Relaxed structures: Fe(110) on NbC(001) (rock salt structure)

The metal film is strained to fit the substrate, and the learned potential PET-MAD placed it. DFT then relaxed the substrate's upper half and the film's two nearest planes, with the rest of the film rigid.

The interface (20 C, 36 Fe and 20 Nb atoms), relaxed in r2SCAN+rVV10:
76
Lattice="3.1645 6.3291 0 -6.3291 3.1645 0 0 0 25.5129" pbc="T T F"
C -3.165 3.163 5.5
C -0.001 3.163 5.5
C -3.165 6.328 5.5
C -0.001 6.328 5.5
C 3.164 6.328 5.5
Nb -1.583 1.582 5.676
Nb -4.747 4.746 5.676
Nb -1.583 4.746 5.676
Nb 1.582 4.746 5.676
Nb -1.583 7.911 5.676
Nb 0 0 7.774
C -1.582 1.582 7.774
Nb -3.165 3.165 7.774
Nb 0 3.164 7.774
C -4.747 4.747 7.774
C -1.582 4.747 7.774
C 1.582 4.747 7.774
Nb -3.164 6.329 7.774
Nb 0 6.329 7.774
C -1.582 7.911 7.774
Nb -4.745 4.744 9.885
Nb -1.574 1.559 9.975
C -3.17 3.16 10.002
C 0.005 3.167 10.003
Nb 1.606 4.727 9.98
Nb -1.596 4.772 9.973
C -0.001 6.327 10.012
Nb -1.607 7.929 9.96
C 0.003 0.006 10.053
C -3.17 6.323 10.053
Nb -0.048 3.139 12.114
Nb -3.119 3.188 12.115
C -1.612 1.616 12.216
C -1.561 4.705 12.219
Nb -3.135 6.319 12.223
Nb -0.002 6.326 12.15
Nb 3.128 6.334 12.22
C 1.586 4.772 12.546
C -1.595 7.884 12.624
C -4.752 4.755 13.008
Fe -1.777 1.883 14.219
Fe -1.4 4.398 14.228
Fe -4.048 2.855 14.43
Fe 0.875 3.427 14.44
Fe -3.169 7.892 14.417
Fe 1.109 5.82 14.469
Fe -1.122 6.793 14.479
Fe 0.368 1.017 14.56
Fe -3.535 5.282 14.561
Fe -0.538 2.635 16.432
Fe -2.63 3.647 16.428
Fe -0.19 5.071 16.444
Fe 0.189 7.54 16.442
Fe 1.937 4.027 16.509
Fe -4.747 4.721 16.546
Fe -2.29 6.119 16.489
Fe 2.289 6.491 16.483
Fe -1.942 8.578 16.505
Fe 0.354 0.852 18.518
Fe -1.756 1.906 18.518
Fe -3.866 2.961 18.518
Fe 0.705 3.313 18.518
Fe -1.405 4.368 18.518
Fe -3.514 5.423 18.518
Fe 1.057 5.774 18.518
Fe -1.053 6.829 18.518
Fe -3.163 7.884 18.518
Fe -0.525 2.61 20.537
Fe -2.635 3.665 20.537
Fe 1.936 4.016 20.537
Fe -4.745 4.719 20.537
Fe -0.174 5.071 20.537
Fe -2.284 6.126 20.537
Fe 2.287 6.477 20.537
Fe 0.178 7.532 20.537
Fe -1.932 8.587 20.537

The substrate's slab alone (20 C and 20 Nb atoms), relaxed in r2SCAN+rVV10:
40
Lattice="3.1645 6.3291 0 -6.3291 3.1645 0 0 0 25.5129" pbc="T T F"
C -3.165 3.163 5.5
C -0.001 3.163 5.5
C -3.165 6.328 5.5
C -0.001 6.328 5.5
C 3.164 6.328 5.5
Nb -1.583 1.582 5.676
Nb -4.747 4.746 5.676
Nb -1.583 4.746 5.676
Nb 1.582 4.746 5.676
Nb -1.583 7.911 5.676
Nb 0 0 7.774
C -1.582 1.582 7.774
Nb -3.165 3.165 7.774
Nb 0 3.164 7.774
C -4.747 4.747 7.774
C -1.582 4.747 7.774
C 1.582 4.747 7.774
Nb -3.164 6.329 7.774
Nb 0 6.329 7.774
C -1.582 7.911 7.774
Nb -1.583 1.581 9.946
Nb -4.748 4.745 9.946
Nb -1.583 4.745 9.946
Nb 1.581 4.745 9.946
Nb -1.583 7.91 9.946
C -3.166 3.163 10.055
C -0.001 3.163 10.055
C -3.166 6.328 10.055
C -0.001 6.328 10.055
C 3.164 6.328 10.055
Nb -3.166 3.163 12.109
Nb -0.001 3.163 12.109
Nb -3.166 6.328 12.109
Nb -0.001 6.328 12.109
Nb 3.163 6.328 12.109
C -1.583 1.581 12.276
C -4.748 4.745 12.276
C -1.583 4.745 12.276
C 1.581 4.745 12.276
C -1.583 7.91 12.276

The strained film alone (36 Fe atoms), relaxed in r2SCAN+rVV10:
36
Lattice="3.1645 6.3291 0 -6.3291 3.1645 0 0 0 25.5129" pbc="T T F"
Fe -1.547 1.119 14.516
Fe -3.657 2.174 14.516
Fe 0.914 2.526 14.516
Fe -5.766 3.229 14.516
Fe -1.195 3.58 14.516
Fe -3.305 4.635 14.516
Fe 1.266 4.987 14.516
Fe -0.844 6.042 14.516
Fe -2.953 7.097 14.516
Fe -0.319 1.818 16.54
Fe -2.429 2.873 16.54
Fe -4.538 3.928 16.54
Fe 0.033 4.279 16.54
Fe -2.077 5.334 16.54
Fe 2.494 5.686 16.54
Fe -4.187 6.389 16.54
Fe 0.384 6.741 16.54
Fe -1.725 7.796 16.54
Fe -1.561 1.126 18.585
Fe -3.67 2.18 18.585
Fe 0.901 2.532 18.585
Fe -5.78 3.235 18.585
Fe -1.209 3.587 18.585
Fe -3.319 4.642 18.585
Fe 1.252 4.993 18.585
Fe -0.857 6.048 18.585
Fe -2.967 7.103 18.585
Fe -0.33 1.829 20.604
Fe -2.44 2.884 20.604
Fe -4.549 3.938 20.604
Fe 0.022 4.29 20.604
Fe -2.088 5.345 20.604
Fe 2.483 5.696 20.604
Fe -4.198 6.4 20.604
Fe 0.373 6.751 20.604
Fe -1.737 7.806 20.604
